Relaxed structures: Pnma Sr2Si(001) on Fm-3m SrS(100)

3 cells of Sr2Si(001) on 7 of SrS(100), with [1-10] along [01-3]; the film is strained by +3.8% and −1.5% in the plane and −0.7% along its normal. The learned potential PET-MAD placed the film on the substrate, for up to three pairs of terminations. DFT then relaxed up to 6 Å on each side of the interface, with the rest of the substrate held and the rest of the film rigid, and the same atoms of each slab alone.

The interface (42 S, 30 Si and 102 Sr atoms), relaxed in r2SCAN+rVV10:
174
Lattice="4.2603 8.5205 0 -12.7808 4.2603 0 0 0 53.76" pbc="T T F"
S -12.777 4.264 7.013
S -8.517 4.264 7.013
S -4.257 4.264 7.013
S 0.004 4.264 7.013
S -8.517 8.524 7.013
S -4.257 8.524 7.013
S 0.004 8.524 7.013
Sr -6.387 2.133 7.059
Sr -2.126 2.133 7.059
Sr -10.647 6.393 7.059
Sr -6.387 6.393 7.059
Sr -2.126 6.393 7.059
Sr 2.134 6.393 7.059
Sr -6.387 10.653 7.059
S -6.387 2.134 10.016
S -2.127 2.134 10.016
Sr -12.776 4.264 10.001
Sr -8.516 4.264 10.001
Sr -4.255 4.264 10.001
Sr 0.005 4.264 10.001
S -10.648 6.395 10.016
S -6.387 6.395 10.016
S -2.127 6.395 10.016
S 2.133 6.395 10.016
Sr -8.516 8.524 10.001
Sr -4.255 8.525 10.001
Sr 0.005 8.524 10.001
S -6.387 10.655 10.016
S 0 0 13.023
Sr -6.39 2.13 13.023
Sr -2.13 2.13 13.023
S -8.521 4.26 13.023
S -4.26 4.26 13.023
S 0 4.26 13.023
Sr -10.651 6.39 13.023
Sr -6.39 6.39 13.023
Sr -2.13 6.39 13.023
Sr 2.13 6.39 13.023
S -8.521 8.521 13.023
S -4.26 8.521 13.023
S 0 8.521 13.023
Sr -6.39 10.651 13.023
Sr 0 0 16.035
S -6.39 2.13 16.035
S -2.13 2.13 16.035
Sr -8.521 4.26 16.035
Sr -4.26 4.26 16.035
Sr 0 4.26 16.035
S -10.651 6.39 16.035
S -6.39 6.39 16.035
S -2.13 6.39 16.035
S 2.13 6.39 16.035
Sr -8.521 8.521 16.035
Sr -4.26 8.521 16.035
Sr 0 8.521 16.035
S -6.39 10.651 16.035
S -8.524 4.232 19.031
S -0.017 4.241 18.971
Sr -6.409 6.39 19.003
Sr 2.126 6.391 19.02
S -4.252 8.517 19.007
Sr -2.105 10.641 19.005
Sr -2.161 2.109 19.058
S -4.25 4.256 19.11
Sr -10.617 6.369 19.059
Sr -2.145 6.389 19.089
S -8.544 8.538 19.074
S -0.011 8.506 19.069
Sr -6.405 10.637 19.07
S -8.515 12.77 19.083
Sr -0.001 4.197 21.788
S -6.411 6.473 21.866
Sr -4.341 8.463 21.904
S -2.179 10.531 21.939
Sr -8.352 4.263 21.991
S 1.986 6.349 21.965
S -2.014 2.171 22.085
S -10.673 6.302 22.124
Sr 4.208 8.416 22.058
Sr -4.402 4.232 22.241
Sr -8.555 8.578 22.245
Sr 0.076 8.603 22.167
S -6.323 10.697 22.195
S -2.146 6.356 22.391
Sr 0.678 5.998 24.784
Sr -9.643 6.048 24.928
Sr -2.311 10.215 24.871
Sr -1.134 2.171 25.174
Si -6.417 4.707 25.343
Sr -3.449 6.394 25.345
Sr -6.489 10.666 25.278
Si 0.561 8.969 25.459
Si -9.197 9.051 25.501
Sr -6.964 7.343 26.936
Sr -4.237 3.129 27.024
Sr 2.93 7.415 27.017
Si -1.425 4.687 27.134
Si -11.465 4.78 27.123
Si -4.271 8.98 27.118
Sr -8.094 3.767 27.863
Sr 1.808 3.785 27.907
Sr -0.974 7.999 27.971
Sr -1.666 1.651 29.297
Sr -4.546 5.9 29.342
Sr -7.385 10.117 29.281
Si -5.044 2.594 29.988
Si -7.884 6.854 29.988
Si 2.056 6.854 29.988
Sr -10.689 5.175 30.224
Sr -0.748 5.175 30.224
Sr -3.589 9.435 30.224
Sr -7.132 4.322 31.697
Sr -9.973 8.583 31.697
Sr -0.032 8.583 31.697
Si 0.007 2.647 31.934
Si -2.833 6.907 31.934
Si -5.674 11.167 31.934
Sr -3.37 3.596 32.615
Sr -6.21 7.856 32.615
Sr 3.73 7.856 32.615
Sr -9.755 5.723 34.053
Sr 0.186 5.723 34.053
Sr -2.655 9.983 34.053
Si -6.378 4.772 34.73
Si -9.218 9.032 34.73
Si 0.723 9.032 34.73
Sr -0.739 2.195 34.968
Sr -3.579 6.455 34.968
Sr -6.419 10.716 34.968
Sr -4.295 3.044 36.447
Sr -7.135 7.305 36.447
Sr 2.806 7.305 36.447
Si -11.431 4.725 36.681
Si -1.491 4.725 36.681
Si -4.331 8.985 36.681
Sr -8.06 3.768 37.359
Sr 1.88 3.768 37.359
Sr -0.96 8.028 37.359
Sr -1.673 1.642 38.802
Sr -4.513 5.902 38.802
Sr -7.353 10.162 38.802
Si -5.044 2.594 39.48
Si -7.884 6.854 39.48
Si 2.056 6.854 39.48
Sr -10.689 5.175 39.716
Sr -0.748 5.175 39.716
Sr -3.589 9.435 39.716
Sr -7.132 4.322 41.189
Sr -9.973 8.583 41.189
Sr -0.032 8.583 41.189
Si 0.007 2.647 41.426
Si -2.833 6.907 41.426
Si -5.674 11.167 41.426
Sr -3.313 3.628 42.117
Sr -6.153 7.888 42.117
Sr 3.788 7.888 42.117
Sr -9.651 5.787 43.581
Sr 0.29 5.787 43.581
Sr -2.55 10.047 43.581
Sr -0.815 2.151 44.41
Si -6.423 4.776 44.363
Sr -3.655 6.412 44.41
Si -9.264 9.036 44.363
Si 0.677 9.036 44.363
Sr -6.495 10.672 44.41
Si -11.357 4.766 45.973
Si -1.416 4.766 45.973
Si -4.256 9.027 45.973
Sr -4.109 3.152 46.145
Sr -6.949 7.412 46.145
Sr 2.991 7.412 46.145
Sr -8.482 3.518 46.736
Sr 1.459 3.518 46.736
Sr -1.381 7.778 46.736

The strained slab of Pnma Sr2Si(001) alone (30 Si and 60 Sr atoms), relaxed in r2SCAN+rVV10:
90
Lattice="4.2603 8.5205 0 -12.7808 4.2603 0 0 0 35.84" pbc="T T F"
Sr -9.309 5.964 6.893
Sr 0.632 5.964 6.893
Sr -2.208 10.224 6.893
Sr -0.897 2.087 7.513
Sr -3.738 6.347 7.513
Sr -6.578 10.607 7.513
Si -6.455 4.725 7.665
Si -9.296 8.985 7.665
Si 0.645 8.985 7.665
Sr -4.205 3.088 9.222
Sr -7.045 7.348 9.222
Sr 2.896 7.349 9.222
Si -11.371 4.724 9.261
Si -1.43 4.724 9.261
Si -4.27 8.985 9.261
Sr -8.138 3.713 10.06
Sr 1.802 3.714 10.06
Sr -1.038 7.974 10.06
Sr -1.715 1.603 11.534
Sr -4.555 5.863 11.534
Sr -7.395 10.123 11.534
Si -5.04 2.581 12.2
Si -7.88 6.841 12.2
Si 2.061 6.841 12.2
Sr -10.684 5.162 12.437
Sr -0.744 5.162 12.437
Sr -3.584 9.423 12.437
Sr -7.128 4.31 13.909
Sr -9.968 8.57 13.909
Sr -0.028 8.57 13.909
Si 0.011 2.634 14.147
Si -2.829 6.895 14.147
Si -5.669 11.155 14.147
Sr -3.365 3.583 14.827
Sr -6.206 7.844 14.827
Sr 3.735 7.844 14.827
Sr -9.751 5.711 16.265
Sr 0.19 5.711 16.265
Sr -2.65 9.971 16.265
Si -6.373 4.759 16.942
Si -9.213 9.019 16.942
Si 0.727 9.019 16.942
Sr -0.735 2.183 17.18
Sr -3.575 6.443 17.18
Sr -6.415 10.703 17.18
Sr -4.29 3.032 18.659
Sr -7.13 7.292 18.659
Sr 2.81 7.292 18.659
Si -11.427 4.712 18.894
Si -1.486 4.712 18.894
Si -4.326 8.972 18.894
Sr -8.056 3.756 19.571
Sr -10.896 8.016 19.571
Sr -0.956 8.016 19.571
Sr -1.668 1.629 21.014
Sr -4.509 5.889 21.014
Sr -7.349 10.15 21.014
Si -5.04 2.581 21.692
Si -7.88 6.841 21.692
Si 2.061 6.841 21.692
Sr -10.684 5.162 21.929
Sr -0.744 5.162 21.929
Sr -3.584 9.423 21.929
Sr -7.128 4.31 23.401
Sr -9.968 8.57 23.401
Sr -0.028 8.57 23.401
Si 0.011 2.634 23.639
Si -2.829 6.895 23.639
Si -5.669 11.155 23.639
Sr -3.308 3.615 24.329
Sr -6.149 7.875 24.329
Sr 3.792 7.875 24.329
Sr -9.646 5.774 25.794
Sr 0.294 5.774 25.794
Sr -2.546 10.034 25.794
Sr -0.81 2.139 26.622
Si -6.419 4.763 26.576
Sr -3.65 6.399 26.622
Si -9.259 9.023 26.576
Si 0.682 9.023 26.576
Sr -6.49 10.659 26.622
Si -11.352 4.754 28.185
Si -1.412 4.754 28.185
Si -4.252 9.014 28.185
Sr -4.105 3.139 28.358
Sr -6.945 7.399 28.358
Sr 2.996 7.399 28.358
Sr -8.477 3.505 28.949
Sr 1.464 3.505 28.949
Sr -1.377 7.766 28.949
